Relaxed point defects in In2Se5 (Cc)

Each is one defect in a periodic cell, named by the atoms that it adds and removes. Nearby atoms may have rearranged, and its site needn't be the most stable one. Unless it was free, the lattice is the bulk crystal's, which may come from another functional.

In in place of one Se atom (In17Se39, charge -2, atomic moments summing to 0.6 μB), loosely relaxed in r2SCAN+rVV10:
56
Lattice="-6.1367 7.7584 0.0095 -10.2278 -7.7584 0.0159 -4.8738 0 12.228" pbc="T T T"
In -6.126 7.697 0.105
Se -9.923 -3.051 1.18
Se -14.126 -3.005 1.296
Se -8.043 4.78 1.404
Se -5.905 -2.903 1.509
In -10.356 1.889 1.947
In -6.226 1.685 2.229
In -14.269 1.718 2.329
In -12.3 -5.936 2.417
Se -8.311 0.129 2.651
Se -4.121 0.212 2.76
Se -16.406 0.186 2.852
Se -12.293 0.181 3.007
Se -8.58 -3.632 3.079
Se -12.636 -3.498 3.083
Se -6.552 4.077 3.117
Se -10.547 4.169 3.26
In -8.557 -0.015 5.294
Se -10.957 -5.243 5.586
Se -13.023 2.535 5.622
Se -8.833 2.528 5.622
Se -4.842 2.473 5.59
Se -14.76 -1.637 5.718
In -12.65 -0.028 5.724
Se -10.557 -1.661 5.771
Se -8.581 6.147 5.81
Se -6.56 -1.63 5.862
In -16.762 0.023 6.116
In -4.503 -0.014 6.094
Se -12.449 -4.739 7.39
Se -14.443 3.013 7.444
Se -10.286 2.918 7.453
Se -6.243 2.976 7.474
In -14.644 -1.807 8.37
In -10.506 -1.724 8.431
In -8.545 5.975 8.518
In -6.576 -1.65 8.571
Se -12.633 -0.175 8.694
Se -16.704 -0.178 8.864
Se -4.45 -0.136 8.87
Se -8.597 -0.118 9.11
Se -10.994 -4.123 9.249
Se -12.951 3.621 9.223
Se -14.964 -4.16 9.267
Se -8.878 3.574 9.284
In -15.031 2.438 11.247
In -13.415 -0.009 11.54
Se -17.583 -2.631 11.648
Se -13.23 -2.692 11.656
Se -11.476 5.263 11.72
Se -9.379 -2.437 11.841
Se -11.077 1.557 11.834
Se -19.114 1.37 11.942
Se -6.845 1.654 11.948
In -8.938 0.099 12.02
In -16.69 -0.152 12.202

Se in place of one In atom (In15Se41, charge +1), relaxed in r2SCAN+rVV10:
56
Lattice="-6.1367 7.7584 0.0095 -10.2278 -7.7584 0.0159 -4.8738 0 12.228" pbc="T T T"
In -12.266 0.011 0.069
In -8.22 0.032 0.053
Se -6.037 -2.935 1.165
Se -7.928 4.828 1.153
Se -10.024 -2.959 1.255
Se -14.078 -2.938 1.261
In -12.252 -5.922 2.348
In -10.215 1.91 2.342
In -6.123 1.85 2.339
In -14.298 1.846 2.379
Se -16.347 0.207 2.743
Se -4.093 0.201 2.691
Se -12.237 0.236 2.814
Se -8.206 0.246 2.758
Se -10.641 4.367 2.931
Se -8.52 -3.458 3.032
Se -6.55 4.29 2.993
Se -12.643 -3.499 3.066
Se -4.855 2.375 5.441
Se -10.942 -5.35 5.461
Se -12.968 2.408 5.541
Se -9.001 2.353 5.489
Se -14.731 -1.691 5.742
Se -8.574 6.059 5.725
Se -6.539 -1.7 5.773
In -16.765 -0.067 6.088
In -12.715 -0.069 6.133
In -4.47 -0.087 6.065
Se -10.605 -1.701 6.219
In -8.463 -0.012 6.286
Se -12.454 -4.764 7.212
Se -6.289 2.916 7.291
Se -14.373 2.933 7.383
Se -10.354 2.925 7.391
In -8.512 5.894 8.435
In -14.762 -1.891 8.458
In -6.387 -1.867 8.492
Se -10.643 -1.735 8.742
Se -16.744 -0.193 8.833
Se -4.386 -0.204 8.808
Se -12.825 -0.16 8.873
Se -8.314 -0.142 8.938
Se -11.113 -4.14 9.046
Se -15.064 -4.333 9.111
Se -8.855 3.471 9.147
Se -12.959 3.476 9.194
Se -9.469 -2.393 11.472
Se -17.49 -2.436 11.644
Se -13.485 -2.415 11.608
Se -11.295 5.332 11.583
Se -13.046 -6.119 11.897
Se -15.15 1.644 11.867
Se -11.061 1.634 11.86
Se -6.936 1.633 11.863
In -15.091 -7.718 12.219
In -8.991 0.044 12.194

Se in place of one In atom (In15Se41, charge +3), loosely relaxed in r2SCAN+rVV10:
56
Lattice="-6.1367 7.7584 0.0095 -10.2278 -7.7584 0.0159 -4.8738 0 12.228" pbc="T T T"
In -12.249 -0.008 0.063
Se -16.38 0.002 0.348
Se -5.872 -2.907 1.178
Se -10.006 -2.858 1.255
Se -14.175 -2.835 1.327
Se -7.924 5.035 1.265
In -12.405 -5.689 2.234
In -10.17 1.903 2.259
In -6.133 1.917 2.268
Se -8.155 0.273 2.649
Se -4.067 0.295 2.591
In -14.158 2.043 2.572
Se -12.239 0.276 2.744
Se -8.465 -3.24 3.005
Se -10.494 4.345 2.964
Se -6.547 4.354 3.048
Se -12.697 -3.332 3.13
Se -16.467 0.861 3.384
Se -10.629 -5.463 5.275
Se -4.934 2.345 5.36
Se -12.868 2.36 5.504
Se -8.759 2.373 5.56
Se -10.648 -1.757 5.742
Se -6.517 -1.732 5.661
Se -14.79 -1.639 5.847
Se -8.524 6.145 5.765
In -8.577 -0.163 6.056
In -12.662 -0.129 6.135
In -4.491 -0.094 6.08
In -16.76 -0.004 6.425
Se -6.454 2.823 7.125
Se -14.325 2.849 7.342
Se -10.25 2.847 7.422
Se -12.887 -4.808 7.587
In -6.497 -1.952 8.334
In -10.604 -2.021 8.449
In -8.61 5.847 8.447
In -14.673 -1.864 8.549
Se -8.57 -0.376 8.789
Se -4.509 -0.288 8.797
Se -12.599 -0.307 8.874
Se -14.863 -4.441 8.951
Se -11.154 -4.452 9.148
Se -16.775 -0.335 9.054
Se -12.87 3.377 9.133
Se -8.779 3.41 9.203
Se -9.312 -2.442 11.538
Se -13.489 -2.393 11.585
Se -11.381 5.551 11.627
Se -17.603 -2.439 11.687
Se -6.713 1.505 11.783
Se -15.182 1.666 11.8
Se -11.008 1.726 11.785
Se -13.29 -6.262 11.983
In -9.019 0.031 12.112
In -13.061 0.089 12.12

Se in place of one In atom (In15Se41, charge -1), loosely relaxed in r2SCAN+rVV10:
56
Lattice="-6.1367 7.7584 0.0095 -10.2278 -7.7584 0.0159 -4.8738 0 12.228" pbc="T T T"
In -4.066 -0.14 0.043
Se -14.024 -3.042 1.156
Se -9.984 -2.96 1.267
Se -6.008 -3.003 1.353
Se -8.094 4.634 1.492
In -14.354 1.732 2.334
In -10.248 1.786 2.323
In -6.061 1.794 2.334
In -12.125 -6.087 2.361
Se -12.275 0.13 2.726
Se -4.056 0.142 2.75
Se -8.165 0.219 2.739
Se -12.633 -3.643 2.981
Se -8.584 -3.585 3.084
Se -16.321 0.148 3.109
Se -6.421 4.188 3.101
Se -10.768 4.126 3.207
Se -13.045 2.516 5.548
Se -8.93 2.53 5.54
Se -4.791 2.509 5.514
Se -11.029 -5.18 5.624
Se -6.573 -1.577 5.676
Se -8.543 6.135 5.673
Se -14.672 -1.638 5.83
Se -10.64 -1.558 5.755
In -16.716 0.047 5.855
In -4.452 0.002 5.993
In -12.685 0.047 6.131
In -8.578 0.057 6.1
Se -14.503 3.02 7.385
Se -10.361 3.033 7.398
Se -6.241 3.008 7.354
Se -12.44 -4.71 7.476
In -10.607 -1.767 8.432
In -6.486 -1.76 8.357
In -8.522 6.029 8.355
In -14.735 -1.746 8.502
Se -4.465 -0.119 8.653
Se -8.567 -0.163 8.846
Se -16.765 -0.1 8.809
Se -12.668 -0.144 8.878
Se -15.085 -4.177 9.215
Se -13.044 3.615 9.18
Se -8.914 3.644 9.185
Se -10.963 -4.14 9.257
Se -17.431 -2.429 11.603
Se -13.375 -2.472 11.661
Se -11.792 5.196 11.693
Se -9.345 -2.602 11.762
Se -13.065 -6.026 11.934
Se -6.774 1.348 11.854
Se -15.092 1.607 11.87
Se -10.933 1.551 11.866
Se -11.098 7.428 11.954
In -13.043 0 12.226
In -17.236 0.085 12.173

Se in place of one In atom (In15Se41, charge -3), loosely relaxed in r2SCAN+rVV10:
56
Lattice="-6.1367 7.7584 0.0095 -10.2278 -7.7584 0.0159 -4.8738 0 12.228" pbc="T T T"
In -10.166 -7.628 0.161
Se -14.119 -2.908 1.211
Se -7.998 4.869 1.226
Se -10.013 -2.924 1.282
Se -5.792 -2.898 1.496
In -6.124 1.84 2.23
In -10.164 1.712 2.321
In -12.264 -5.872 2.387
Se -12.186 0.062 2.55
Se -8.089 0.151 2.533
Se -4.076 0.248 2.643
In -14.117 1.831 2.819
Se -16.355 0.286 2.875
Se -6.494 4.265 2.973
Se -8.658 -3.45 3.134
Se -12.709 -3.448 3.052
Se -10.363 4.14 3.142
Se -12.995 2.248 5.338
Se -10.627 -1.488 5.379
Se -5.018 2.462 5.354
Se -8.809 2.298 5.456
Se -11.014 -5.187 5.672
Se -8.56 6.294 5.695
Se -14.707 -1.584 5.793
Se -6.51 -1.6 5.829
In -4.519 0.068 6.14
In -16.668 0.092 6.167
In -8.693 -0.164 6.339
In -12.521 -0.047 6.296
Se -10.432 2.934 7.141
Se -6.475 2.996 7.228
Se -12.793 -4.94 7.263
Se -14.653 3.459 7.541
In -8.529 5.916 8.36
In -14.613 -1.881 8.474
In -6.441 -1.735 8.56
Se -10.17 -2.99 8.667
Se -12.614 -0.364 8.948
Se -16.72 -0.282 8.886
Se -4.353 -0.15 8.857
Se -8.404 -0.128 8.974
Se -8.996 3.496 9.004
Se -15.202 -4.297 9.069
Se -12.82 3.529 9.095
Se -11.627 -4.63 9.345
Se -17.559 -2.404 11.566
Se -11.395 5.494 11.633
Se -13.42 -2.455 11.676
Se -9.467 -2.408 11.747
Se -15.131 1.694 11.805
Se -10.981 1.726 11.758
In -13.038 0.085 11.912
Se -6.871 1.725 11.912
In -8.92 0.085 12.022
Se -13.082 -6.008 12.081
In -17.196 0.09 12.124

Se in place of one In atom (In15Se41, charge -5), loosely relaxed in r2SCAN+rVV10:
56
Lattice="-6.1367 7.7584 0.0095 -10.2278 -7.7584 0.0159 -4.8738 0 12.228" pbc="T T T"
In -16.245 0.088 0.068
In -12.07 0.172 0.132
Se -5.726 -2.987 1.151
Se -14.013 -2.877 1.178
Se -7.894 4.815 1.16
Se -9.948 -2.859 1.26
In -14.177 1.908 2.403
In -12.224 -5.983 2.538
Se -3.937 0.018 2.53
Se -7.955 0.023 2.555
In -5.957 1.73 2.565
Se -16.185 0.195 2.752
Se -12.166 0.263 2.812
In -9.923 1.739 2.899
Se -6.437 4.254 2.93
Se -12.711 -3.486 3.026
Se -10.483 4.278 3.014
Se -8.521 -3.44 3.058
Se -4.913 2.3 5.213
Se -11.313 -5.542 5.281
Se -8.992 2.338 5.391
Se -13.135 2.487 5.476
Se -10.694 -1.439 5.619
Se -8.548 6.149 5.687
Se -6.619 -1.573 5.812
Se -14.534 -1.49 5.829
In -4.489 -0.03 6.059
In -16.613 -0.023 6.265
In -8.707 0.002 6.323
In -12.403 0.198 6.566
Se -14.89 2.929 6.887
Se -12.841 -5.105 7.172
Se -6.609 3.012 7.508
Se -11.112 3.061 7.612
In -8.586 5.768 8.322
In -14.383 -1.938 8.487
In -6.625 -1.706 8.502
Se -4.417 -0.303 8.808
Se -11.257 -4.627 8.916
Se -16.771 -0.453 8.878
Se -15.021 -4.407 9.038
Se -11.755 -2.29 9.037
Se -8.544 -0.098 8.985
Se -13.21 0.383 9.038
Se -12.917 3.525 8.983
Se -8.437 3.367 9.097
Se -9.193 -2.436 11.538
Se -11.356 5.445 11.528
Se -13.309 -2.441 11.553
Se -17.407 -2.233 11.624
Se -12.958 -6.067 11.905
Se -10.869 1.724 11.927
In -12.924 0.086 12.008
In -8.844 0.085 11.977
Se -6.777 1.719 11.974
Se -14.951 1.755 12.068

Se in place of one In atom (In15Se41, charge +2, atomic moments summing to 0.7 μB), loosely relaxed in r2SCAN+rVV10:
56
Lattice="-6.1367 7.7584 0.0095 -10.2278 -7.7584 0.0159 -4.8738 0 12.228" pbc="T T T"
In -12.322 0.118 0.049
Se -16.363 0.017 0.098
Se -5.9 -2.91 1.227
Se -14.201 -2.815 1.298
Se -10.016 -2.827 1.285
Se -8.012 4.902 1.322
In -12.363 -5.686 2.161
In -10.179 1.904 2.281
In -6.094 1.903 2.263
In -14.159 2.073 2.462
Se -4.029 0.294 2.603
Se -8.146 0.291 2.673
Se -12.247 0.288 2.755
Se -8.489 -3.237 3.044
Se -12.725 -3.354 3.098
Se -10.59 4.312 3.052
Se -6.537 4.31 3.069
Se -16.443 0.834 3.277
Se -10.625 -5.522 5.219
Se -4.93 2.327 5.373
Se -12.855 2.349 5.514
Se -8.743 2.365 5.598
Se -10.646 -1.772 5.736
Se -6.525 -1.747 5.701
Se -14.771 -1.675 5.839
Se -8.536 6.114 5.781
In -8.582 -0.175 6.078
In -12.662 -0.141 6.118
In -4.492 -0.11 6.091
In -16.753 -0.044 6.38
Se -6.434 2.816 7.153
Se -14.313 2.842 7.336
Se -10.27 2.857 7.437
Se -12.87 -4.813 7.564
In -10.596 -2.016 8.439
In -6.493 -1.942 8.39
In -8.602 5.857 8.477
In -14.673 -1.883 8.552
Se -8.574 -0.37 8.82
Se -4.497 -0.272 8.794
Se -12.6 -0.323 8.86
Se -14.834 -4.46 8.971
Se -16.757 -0.321 9.022
Se -11.125 -4.452 9.103
Se -12.874 3.38 9.145
Se -8.787 3.417 9.211
Se -9.326 -2.471 11.587
Se -13.503 -2.371 11.597
Se -17.621 -2.339 11.681
Se -6.746 1.544 11.74
Se -11.536 5.444 11.691
Se -15.143 1.695 11.825
Se -10.983 1.681 11.791
Se -13.114 -5.966 12.003
In -8.975 0.001 12.13
In -13.062 0.096 12.157

Se in place of one In atom (In15Se41, charge -2, atomic moments summing to 0.7 μB), relaxed in r2SCAN+rVV10:
56
Lattice="-6.1367 7.7584 0.0095 -10.2278 -7.7584 0.0159 -4.8738 0 12.228" pbc="T T T"
In -10.191 -7.642 0.135
Se -14.12 -2.903 1.238
Se -7.985 4.86 1.228
Se -10.003 -2.91 1.288
Se -5.825 -2.91 1.387
In -6.14 1.857 2.228
In -10.154 1.765 2.323
In -12.277 -5.864 2.37
Se -8.11 0.167 2.543
Se -12.208 0.147 2.64
Se -4.094 0.256 2.644
In -14.196 1.858 2.701
Se -16.374 0.287 2.856
Se -6.501 4.274 2.995
Se -12.702 -3.448 3.067
Se -8.603 -3.424 3.115
Se -10.451 4.189 3.109
Se -10.644 -1.491 5.383
Se -13.087 2.26 5.428
Se -8.81 2.316 5.446
Se -4.957 2.456 5.391
Se -11.014 -5.183 5.669
Se -8.554 6.254 5.7
Se -14.725 -1.577 5.81
Se -6.523 -1.627 5.798
In -4.519 0.024 6.091
In -16.697 0.09 6.176
In -12.534 -0.071 6.339
In -8.681 -0.149 6.284
Se -10.375 2.927 7.179
Se -12.777 -4.864 7.283
Se -6.415 2.965 7.254
Se -14.557 3.232 7.573
In -8.536 5.913 8.373
In -14.647 -1.852 8.494
In -6.439 -1.735 8.529
Se -10.088 -2.955 8.602
Se -4.368 -0.146 8.824
Se -16.748 -0.26 8.898
Se -8.468 -0.204 8.931
Se -12.604 -0.386 8.972
Se -8.958 3.488 9.035
Se -15.166 -4.289 9.096
Se -12.775 3.523 9.112
Se -11.522 -4.597 9.308
Se -17.555 -2.393 11.601
Se -11.386 5.466 11.634
Se -13.436 -2.443 11.665
Se -9.397 -2.403 11.698
Se -15.153 1.688 11.819
Se -10.992 1.728 11.763
In -13.051 0.093 11.93
Se -6.892 1.713 11.893
Se -13.097 -6.019 12.044
In -8.942 0.09 12.058
In -17.205 0.086 12.192
